Relaxed structures from a DFT study of SiH3(NiPr2) adsorbed on β-Si3N4(0001) with 6.0 NH2 and 6.0 NH per nm²

They can include metastable forms and reference structures, such as a clean host or a free molecule. Learned potentials proposed many of the starting structures, and made any amorphous part.

A slab (C6H62N70Si46), relaxed in r2SCAN+rVV10 with the first 60 atoms held:
184
Lattice="13.1581 0 0 -6.5791 11.3953 0 0 0 30" pbc="T T F"
H 10.907 0.976 5
H 6.859 1.361 5
H 1.971 1.461 5
H 4.328 4.775 5
H 0.28 5.159 5
H 8.55 5.26 5
H -2.251 8.573 5
H 6.859 8.957 5
H 1.971 9.058 5
H 4.546 1.866 5.36
H -0.657 2.727 5.36
H 9.268 3.005 5.359
H -2.033 5.664 5.36
H 5.922 6.525 5.36
H 2.689 6.803 5.359
H 4.546 9.463 5.36
H -0.657 10.323 5.36
H -3.89 10.602 5.359
N 8.772 0 6.197
Si 10.487 0.212 6.197
Si 7.731 1.379 6.197
Si 1.52 2.207 6.197
N -0.203 2.392 6.197
N 4.609 2.426 6.197
N 8.752 2.779 6.197
N 2.193 3.798 6.197
Si 3.908 4.011 6.197
Si 1.152 5.177 6.197
Si 8.099 6.006 6.197
N -1.97 6.225 6.197
N 6.376 6.191 6.197
N 2.173 6.577 6.197
N -4.386 7.597 6.197
Si -2.672 7.809 6.197
Si 7.731 8.975 6.197
Si 1.52 9.804 6.197
N -0.203 9.989 6.197
N 4.609 10.023 6.197
N -4.406 10.375 6.197
N 4.386 0 7.649
N 10.985 1.02 7.649
N 1.97 1.372 7.649
N 6.782 1.406 7.649
Si 5.059 1.591 7.649
Si -1.152 2.42 7.649
Si 9.251 3.586 7.649
N -2.193 3.799 7.649
N 4.406 4.818 7.649
N 0.203 5.205 7.649
N 8.549 5.171 7.649
Si -1.52 5.389 7.649
Si 5.427 6.218 7.649
Si 2.672 7.384 7.649
N 4.386 7.597 7.649
N -2.173 8.617 7.649
N 1.97 8.969 7.649
N 6.782 9.003 7.649
Si 5.059 9.188 7.649
Si -1.152 10.017 7.649
Si -3.908 11.183 7.649
N 8.772 0.001 9.132
Si 10.493 0.2 9.102
Si 7.737 1.391 9.102
Si 1.506 2.208 9.102
N -0.219 2.391 9.094
N 4.617 2.413 9.096
N 8.759 2.793 9.095
N 2.193 3.799 9.132
Si 3.914 3.999 9.103
Si 1.159 5.189 9.102
Si 8.084 6.007 9.102
N -1.963 6.211 9.093
N 6.359 6.19 9.096
N 2.181 6.591 9.096
N -4.386 7.597 9.131
Si -2.665 7.797 9.1
Si 7.738 8.987 9.102
Si 1.506 9.805 9.102
N -0.219 9.99 9.094
N 4.617 10.01 9.095
N -4.399 10.39 9.096
N 4.385 0 10.65
N 10.991 1.002 10.556
N 1.952 1.377 10.558
N 6.795 1.422 10.558
Si 5.075 1.587 10.558
Si -1.164 2.408 10.555
Si 9.246 3.603 10.555
N -2.194 3.797 10.645
N 4.411 4.8 10.558
N 0.215 5.219 10.556
N 8.529 5.175 10.557
Si -1.505 5.384 10.554
Si 5.416 6.206 10.558
Si 2.667 7.401 10.558
N 4.386 7.597 10.65
N -2.166 8.598 10.552
N 1.952 8.974 10.557
N 6.795 9.016 10.557
Si 5.075 9.184 10.557
Si -1.164 10.006 10.554
Si -3.913 11.199 10.558
N -0.159 2.424 11.937
N 4.559 2.45 11.941
N 8.756 2.728 11.939
N -2.025 6.244 11.934
N 6.42 6.217 11.941
N 2.173 6.526 11.94
N -0.154 10.028 11.934
N 4.562 10.049 11.938
N -4.406 10.322 11.941
Si 10.479 0.228 12.02
Si 7.727 1.367 12.02
Si 1.534 2.212 12.019
Si 3.897 4.025 12.022
Si 1.143 5.163 12.02
Si 8.115 6.007 12.022
Si -2.684 7.82 12.012
Si 7.723 8.96 12.021
Si 1.539 9.81 12.018
N 8.775 0.003 12.185
N 2.192 3.801 12.184
N 8.771 7.597 12.182
H 4.146 1.818 12.626
H 9.512 2.686 12.621
H -0.499 3.102 12.619
H -2.453 5.612 12.611
H 2.928 6.482 12.624
H 6.082 6.894 12.624
H 4.15 9.416 12.623
H -3.651 10.277 12.625
H -0.491 10.714 12.61
N 10.921 1.129 13.428
N 6.73 1.299 13.429
N 2.08 1.379 13.435
N 4.336 4.926 13.431
N 0.137 5.094 13.425
N 8.678 5.181 13.432
N -2.218 8.724 13.4
N 6.719 8.888 13.428
N 2.091 8.978 13.431
H -0.547 5.829 13.534
H -1.239 8.961 13.477
H 1.751 0.43 13.554
H 11.901 1.334 13.56
H 6.053 2.037 13.563
H 8.364 4.232 13.576
H 5.316 5.132 13.563
H 1.768 8.031 13.568
H 6.059 9.642 13.558
H 10.492 0.804 14.283
H 7.223 1.087 14.285
H 1.969 1.912 14.287
H 3.909 4.594 14.285
H 0.631 4.916 14.288
H 8.624 5.726 14.283
H -2.587 8.409 14.286
H 7.232 8.704 14.28
H 2.026 9.519 14.282
H -1.97 11.324 14.843
H -0.5 7.595 15.274
H -4.196 10.356 15.266
H -0.317 10 15.789
H -4.29 7.84 15.921
Si -2.894 10.77 15.854
H -2.84 6.826 15.974
C -0.129 7.93 16.244
H 0.962 7.942 16.205
C -3.555 7.377 16.587
C -0.656 9.324 16.584
N -2.124 9.399 16.564
H 3.354 0.472 16.82
H -0.418 7.194 16.998
H 9.074 6.663 17.225
C -2.854 8.452 17.42
H -4.632 9.653 17.773
C -0.067 9.826 17.904
H 1.025 9.819 17.874
H -2.116 7.954 18.057
H -0.401 10.844 18.112
C -3.844 9.154 18.345
H -0.378 9.191 18.738
H -4.329 8.433 19.007
H -3.343 9.906 18.955

A slab (C6H62N70Si46), relaxed in r2SCAN+rVV10 with the first 60 atoms held:
184
Lattice="13.1581 0 0 -6.5791 11.3953 0 0 0 30" pbc="T T F"
H 10.907 0.976 5
H 6.859 1.361 5
H 1.971 1.461 5
H 4.328 4.775 5
H 0.28 5.159 5
H 8.55 5.26 5
H -2.251 8.573 5
H 6.859 8.957 5
H 1.971 9.058 5
H 4.546 1.866 5.36
H -0.657 2.727 5.36
H 9.268 3.005 5.359
H -2.033 5.664 5.36
H 5.922 6.525 5.36
H 2.689 6.803 5.359
H 4.546 9.463 5.36
H -0.657 10.323 5.36
H -3.89 10.602 5.359
N 8.772 0 6.197
Si 10.487 0.212 6.197
Si 7.731 1.379 6.197
Si 1.52 2.207 6.197
N -0.203 2.392 6.197
N 4.609 2.426 6.197
N 8.752 2.779 6.197
N 2.193 3.798 6.197
Si 3.908 4.011 6.197
Si 1.152 5.177 6.197
Si 8.099 6.006 6.197
N -1.97 6.225 6.197
N 6.376 6.191 6.197
N 2.173 6.577 6.197
N -4.386 7.597 6.197
Si -2.672 7.809 6.197
Si 7.731 8.975 6.197
Si 1.52 9.804 6.197
N -0.203 9.989 6.197
N 4.609 10.023 6.197
N -4.406 10.375 6.197
N 4.386 0 7.649
N 10.985 1.02 7.649
N 1.97 1.372 7.649
N 6.782 1.406 7.649
Si 5.059 1.591 7.649
Si -1.152 2.42 7.649
Si 9.251 3.586 7.649
N -2.193 3.799 7.649
N 4.406 4.818 7.649
N 0.203 5.205 7.649
N 8.549 5.171 7.649
Si -1.52 5.389 7.649
Si 5.427 6.218 7.649
Si 2.672 7.384 7.649
N 4.386 7.597 7.649
N -2.173 8.617 7.649
N 1.97 8.969 7.649
N 6.782 9.003 7.649
Si 5.059 9.188 7.649
Si -1.152 10.017 7.649
Si -3.908 11.183 7.649
N 8.772 0 9.133
Si 10.493 0.2 9.103
Si 7.738 1.391 9.1
Si 1.506 2.207 9.102
N -0.219 2.391 9.095
N 4.616 2.413 9.094
N 8.761 2.792 9.094
N 2.192 3.798 9.132
Si 3.913 3.999 9.102
Si 1.159 5.189 9.102
Si 8.085 6.006 9.102
N -1.962 6.212 9.095
N 6.36 6.19 9.095
N 2.181 6.591 9.095
N -4.386 7.597 9.132
Si -2.665 7.797 9.102
Si 7.738 8.987 9.102
Si 1.505 9.804 9.103
N -0.22 9.988 9.095
N 4.618 10.01 9.095
N -4.399 10.389 9.095
N 4.385 -0.001 10.648
N 10.991 1.001 10.558
N 1.95 1.375 10.558
N 6.795 1.421 10.552
Si 5.074 1.586 10.554
Si -1.164 2.408 10.556
Si 9.248 3.602 10.555
N -2.192 3.799 10.646
N 4.41 4.801 10.557
N 0.216 5.219 10.557
N 8.53 5.174 10.557
Si -1.504 5.386 10.556
Si 5.415 6.207 10.556
Si 2.667 7.4 10.557
N 4.386 7.597 10.649
N -2.167 8.598 10.558
N 1.95 8.973 10.558
N 6.795 9.016 10.557
Si 5.075 9.184 10.557
Si -1.164 10.005 10.557
Si -3.913 11.198 10.557
N -0.16 2.422 11.938
N 4.547 2.45 11.931
N 8.761 2.72 11.934
N -2.019 6.248 11.938
N 6.421 6.22 11.938
N 2.176 6.521 11.938
N -0.159 10.021 11.94
N 4.561 10.047 11.94
N -4.405 10.321 11.939
Si 10.477 0.226 12.022
Si 7.726 1.361 12.013
Si 1.534 2.208 12.02
Si 3.893 4.026 12.019
Si 1.143 5.161 12.02
Si 8.115 6.006 12.02
Si -2.682 7.822 12.02
Si 7.724 8.959 12.02
Si 1.535 9.805 12.022
N 2.189 3.798 12.187
N -4.387 7.595 12.185
N 2.194 11.393 12.19
H 4.136 1.817 12.617
H 9.515 2.677 12.618
H -0.498 3.103 12.618
H -2.435 5.615 12.621
H 2.931 6.477 12.621
H 6.083 6.899 12.62
H 4.143 9.414 12.62
H -3.65 10.28 12.623
H -0.494 10.709 12.616
N 10.923 1.127 13.431
N 6.697 1.317 13.391
N 2.084 1.373 13.433
N 4.342 4.922 13.429
N 0.141 5.094 13.429
N 8.67 5.169 13.428
N -2.24 8.723 13.427
N 6.723 8.89 13.429
N 2.093 8.965 13.426
H 11.904 1.339 13.548
H 6.026 2.07 13.456
H 5.324 5.132 13.545
H 1.758 0.425 13.563
H 8.352 4.218 13.552
H -0.525 5.841 13.562
H 1.781 8.012 13.551
H -1.263 8.944 13.557
H 6.055 9.637 13.559
H 10.515 0.784 14.29
H 7.141 1.162 14.286
H 2.006 1.912 14.284
H 3.939 4.567 14.285
H 0.638 4.882 14.282
H 8.588 5.697 14.286
H -2.674 8.415 14.285
H 7.222 8.686 14.284
H 2.033 9.494 14.284
H -1.903 11.178 15.134
H 8.635 0.087 15.308
H 4.502 2.225 15.324
H 6.693 3.545 15.626
H 8.275 2.762 15.668
Si 4.795 0.952 16.032
H 0.051 10.387 16.208
C 7.492 3.203 16.289
C 2.007 11.207 16.364
H 2.504 10.242 16.491
N 6.414 0.995 16.629
H 7.91 4.076 16.797
C 0.556 11.127 16.84
H 9.159 0.547 16.934
H 3.742 0.821 17.089
C 6.955 2.19 17.3
H 5.082 3.228 17.674
H 7.794 1.86 17.919
C 5.937 2.84 18.235
C 0.476 10.634 18.286
H 0.963 9.662 18.394
H -0.564 10.536 18.601
H 6.387 3.683 18.765
H 5.566 2.124 18.969
H 0.973 11.328 18.968

A slab (C6H62N70Si46), relaxed in r2SCAN+rVV10 with the first 60 atoms held:
184
Lattice="13.1581 0 0 -6.5791 11.3953 0 0 0 30" pbc="T T F"
H 10.907 0.976 5
H 6.859 1.361 5
H 1.971 1.461 5
H 4.328 4.775 5
H 0.28 5.159 5
H 8.55 5.26 5
H -2.251 8.573 5
H 6.859 8.957 5
H 1.971 9.058 5
H 4.546 1.866 5.36
H -0.657 2.727 5.36
H 9.268 3.005 5.359
H -2.033 5.664 5.36
H 5.922 6.525 5.36
H 2.689 6.803 5.359
H 4.546 9.463 5.36
H -0.657 10.323 5.36
H -3.89 10.602 5.359
N 8.772 0 6.197
Si 10.487 0.212 6.197
Si 7.731 1.379 6.197
Si 1.52 2.207 6.197
N -0.203 2.392 6.197
N 4.609 2.426 6.197
N 8.752 2.779 6.197
N 2.193 3.798 6.197
Si 3.908 4.011 6.197
Si 1.152 5.177 6.197
Si 8.099 6.006 6.197
N -1.97 6.225 6.197
N 6.376 6.191 6.197
N 2.173 6.577 6.197
N -4.386 7.597 6.197
Si -2.672 7.809 6.197
Si 7.731 8.975 6.197
Si 1.52 9.804 6.197
N -0.203 9.989 6.197
N 4.609 10.023 6.197
N -4.406 10.375 6.197
N 4.386 0 7.649
N 10.985 1.02 7.649
N 1.97 1.372 7.649
N 6.782 1.406 7.649
Si 5.059 1.591 7.649
Si -1.152 2.42 7.649
Si 9.251 3.586 7.649
N -2.193 3.799 7.649
N 4.406 4.818 7.649
N 0.203 5.205 7.649
N 8.549 5.171 7.649
Si -1.52 5.389 7.649
Si 5.427 6.218 7.649
Si 2.672 7.384 7.649
N 4.386 7.597 7.649
N -2.173 8.617 7.649
N 1.97 8.969 7.649
N 6.782 9.003 7.649
Si 5.059 9.188 7.649
Si -1.152 10.017 7.649
Si -3.908 11.183 7.649
N 8.772 0 9.13
Si 10.493 0.2 9.102
Si 7.738 1.39 9.102
Si 1.506 2.208 9.102
N -0.219 2.392 9.095
N 4.618 2.413 9.095
N 8.759 2.793 9.095
N 2.193 3.798 9.132
Si 3.914 3.998 9.102
Si 1.159 5.188 9.102
Si 8.085 6.006 9.102
N -1.962 6.211 9.095
N 6.36 6.19 9.096
N 2.182 6.59 9.095
N -4.386 7.597 9.131
Si -2.665 7.797 9.102
Si 7.738 8.987 9.102
Si 1.506 9.805 9.101
N -0.219 9.988 9.095
N 4.618 10.01 9.095
N -4.398 10.389 9.095
N 10.989 1.004 10.555
N 1.953 1.375 10.556
N 6.796 1.419 10.556
Si 5.076 1.585 10.556
Si -1.164 2.409 10.556
Si 9.245 3.602 10.557
N -2.194 3.799 10.65
N 4.412 4.801 10.557
N 0.215 5.216 10.556
N 8.53 5.175 10.558
Si -1.504 5.386 10.557
Si 5.416 6.207 10.558
Si 2.667 7.4 10.556
N -2.168 8.599 10.557
N 1.952 8.973 10.553
N 6.796 9.017 10.557
Si 5.076 9.186 10.557
Si -1.162 10.004 10.557
Si -3.91 11.197 10.556
N -2.192 11.394 10.649
N 4.386 7.598 10.652
N -0.158 2.418 11.937
N 4.564 2.45 11.938
N 8.749 2.727 11.94
N 6.421 6.218 11.941
N -2.015 6.251 11.939
N 2.177 6.516 11.935
N -0.156 10.014 11.939
N 4.566 10.054 11.939
N -4.402 10.322 11.938
Si 10.477 0.231 12.02
Si 7.723 1.363 12.021
Si 1.536 2.205 12.019
Si 3.896 4.021 12.016
Si 1.144 5.156 12.018
Si 8.116 6.007 12.021
Si -2.68 7.824 12.021
Si 7.726 8.96 12.019
Si 1.539 9.807 12.015
N 8.773 0.001 12.183
N 2.193 3.794 12.183
N -4.385 7.597 12.185
H 4.148 1.816 12.621
H 9.507 2.682 12.621
H -0.497 3.095 12.62
H -2.427 5.618 12.624
H 2.935 6.468 12.616
H 6.083 6.9 12.621
H 4.129 9.42 12.609
H -3.645 10.276 12.62
H -0.497 10.687 12.625
N 10.912 1.139 13.424
N 6.723 1.287 13.428
N 2.097 1.374 13.428
N 4.338 4.919 13.429
N 0.144 5.085 13.426
N 8.676 5.176 13.43
N -2.242 8.726 13.429
N 6.723 8.893 13.426
N 2.118 8.962 13.401
H 5.321 5.121 13.549
H 1.812 8.007 13.523
H 1.787 0.422 13.56
H 11.89 1.344 13.569
H 6.058 2.03 13.578
H 8.365 4.225 13.567
H -0.514 5.839 13.566
H -1.262 8.928 13.57
H 6.056 9.642 13.555
H 10.461 0.84 14.277
H 7.206 1.036 14.279
H 2.026 1.909 14.283
H 3.926 4.564 14.282
H 0.642 4.873 14.28
H 8.623 5.713 14.284
H -2.677 8.405 14.283
H 7.213 8.678 14.283
H 2.111 9.464 14.277
H 4.195 8.142 14.806
H 0.243 7.369 15.435
H 4.904 6.715 15.549
H 2.458 6.684 15.729
H 3.837 10.41 15.676
C 4.355 7.635 15.757
H -0.025 9.729 15.963
H 2.277 11.169 16.032
C 3.028 7.303 16.434
H 4.989 8.259 16.391
Si 0.497 8.421 16.449
C 3.187 10.756 16.481
N 2.198 8.496 16.682
H 10.273 0.167 17.016
C 2.83 9.602 17.419
H 3.813 5.576 17.494
C 3.244 6.484 17.708
H -0.305 8.079 17.663
H 3.76 9.217 17.848
H 2.289 6.197 18.152
H 1.026 10.512 18.226
H 3.805 7.056 18.451
C 1.97 10.089 18.581
H 2.488 10.874 19.136
H 1.741 9.272 19.267

A slab (C6H62N70Si46), relaxed in r2SCAN+rVV10 with the first 60 atoms held:
184
Lattice="13.1581 0 0 -6.5791 11.3953 0 0 0 30" pbc="T T F"
H 10.907 0.976 5
H 6.859 1.361 5
H 1.971 1.461 5
H 4.328 4.775 5
H 0.28 5.159 5
H 8.55 5.26 5
H -2.251 8.573 5
H 6.859 8.957 5
H 1.971 9.058 5
H 4.546 1.866 5.36
H -0.657 2.727 5.36
H 9.268 3.005 5.359
H -2.033 5.664 5.36
H 5.922 6.525 5.36
H 2.689 6.803 5.359
H 4.546 9.463 5.36
H -0.657 10.323 5.36
H -3.89 10.602 5.359
N 8.772 0 6.197
Si 10.487 0.212 6.197
Si 7.731 1.379 6.197
Si 1.52 2.207 6.197
N -0.203 2.392 6.197
N 4.609 2.426 6.197
N 8.752 2.779 6.197
N 2.193 3.798 6.197
Si 3.908 4.011 6.197
Si 1.152 5.177 6.197
Si 8.099 6.006 6.197
N -1.97 6.225 6.197
N 6.376 6.191 6.197
N 2.173 6.577 6.197
N -4.386 7.597 6.197
Si -2.672 7.809 6.197
Si 7.731 8.975 6.197
Si 1.52 9.804 6.197
N -0.203 9.989 6.197
N 4.609 10.023 6.197
N -4.406 10.375 6.197
N 4.386 0 7.649
N 10.985 1.02 7.649
N 1.97 1.372 7.649
N 6.782 1.406 7.649
Si 5.059 1.591 7.649
Si -1.152 2.42 7.649
Si 9.251 3.586 7.649
N -2.193 3.799 7.649
N 4.406 4.818 7.649
N 0.203 5.205 7.649
N 8.549 5.171 7.649
Si -1.52 5.389 7.649
Si 5.427 6.218 7.649
Si 2.672 7.384 7.649
N 4.386 7.597 7.649
N -2.173 8.617 7.649
N 1.97 8.969 7.649
N 6.782 9.003 7.649
Si 5.059 9.188 7.649
Si -1.152 10.017 7.649
Si -3.908 11.183 7.649
N 8.772 0 9.132
Si 10.493 0.201 9.103
Si 7.738 1.391 9.102
Si 1.505 2.208 9.102
N -0.22 2.391 9.096
N 4.617 2.413 9.094
N 8.76 2.792 9.095
N 2.193 3.798 9.131
Si 3.914 3.998 9.101
Si 1.159 5.189 9.103
Si 8.085 6.006 9.102
N -1.962 6.211 9.095
N 6.36 6.191 9.095
N 2.181 6.59 9.095
N -4.386 7.597 9.132
Si -2.665 7.797 9.103
Si 7.738 8.987 9.102
Si 1.505 9.805 9.102
N -0.219 9.988 9.095
N 4.617 10.01 9.095
N -4.399 10.389 9.095
N 4.386 0.001 10.645
N 10.991 1.001 10.559
N 1.951 1.376 10.557
N 6.795 1.421 10.557
Si 5.075 1.587 10.555
Si -1.164 2.408 10.558
Si 9.247 3.602 10.557
N -2.193 3.798 10.649
N 4.413 4.8 10.555
N 0.217 5.218 10.558
N 8.531 5.175 10.556
Si -1.504 5.385 10.557
Si 5.416 6.207 10.556
Si 2.667 7.399 10.556
N 4.386 7.596 10.649
N -2.168 8.598 10.557
N 1.95 8.972 10.557
N 6.794 9.018 10.556
Si 5.074 9.183 10.556
Si -1.165 10.005 10.555
Si -3.912 11.2 10.555
N -0.158 2.42 11.94
N 4.56 2.45 11.937
N 8.755 2.723 11.937
N 6.424 6.224 11.938
N -2.015 6.25 11.94
N 2.177 6.522 11.939
N -0.162 10.02 11.938
N 4.554 10.044 11.938
N -4.399 10.321 11.936
Si 10.474 0.226 12.022
Si 7.722 1.364 12.021
Si 1.537 2.208 12.021
Si 3.896 4.022 12.014
Si 1.145 5.161 12.022
Si 8.119 6.008 12.02
Si -2.68 7.824 12.022
Si 7.727 8.961 12.016
Si 1.532 9.808 12.017
N 8.77 -0.001 12.185
N 2.193 3.798 12.184
N -4.385 7.597 12.185
H 4.143 1.817 12.619
H 9.509 2.682 12.622
H -0.499 3.094 12.624
H -2.431 5.618 12.623
H 2.937 6.473 12.617
H 6.089 6.907 12.617
H 4.132 9.411 12.616
H -3.642 10.275 12.617
H -0.501 10.698 12.62
N 10.918 1.121 13.432
N 6.723 1.297 13.43
N 2.099 1.376 13.428
N 4.351 4.931 13.413
N 0.148 5.094 13.432
N 8.678 5.17 13.423
N -2.245 8.724 13.432
N 6.722 8.907 13.423
N 2.079 8.965 13.428
H 5.337 5.131 13.513
H 1.745 8.017 13.532
H 6.044 9.651 13.517
H 1.789 0.424 13.562
H 11.898 1.325 13.563
H 6.055 2.043 13.564
H 8.363 4.219 13.555
H -0.521 5.838 13.568
H -1.267 8.931 13.573
H 10.493 0.789 14.287
H 7.218 1.087 14.285
H 2.038 1.91 14.284
H 3.947 4.603 14.279
H 0.644 4.882 14.287
H 8.621 5.7 14.281
H -2.683 8.403 14.284
H 7.241 8.788 14.283
H 1.959 9.488 14.286
H 4.199 9.064 15.207
H 2.898 6.862 15.277
H 5.327 6.907 15.43
H 7.479 7.145 15.539
H 6.18 4.89 15.633
C 3.375 6.647 16.235
C 4.673 8.798 16.155
H 5.666 9.248 16.19
C 4.765 7.279 16.292
H 3.436 5.563 16.361
H 8.754 6.437 16.537
H 7.49 4.228 16.605
C 7.799 6.967 16.569
C 6.548 4.78 16.656
H 2.734 7.041 17.029
H 4.083 9.221 16.972
H 7.953 7.931 17.056
H 5.828 4.181 17.217
C 6.753 6.143 17.32
N 5.503 6.887 17.504
H 7.148 5.962 18.327
Si 4.785 6.92 19.063
H 3.85 8.069 19.162
H 4.005 5.7 19.435
H 5.872 7.059 20.064
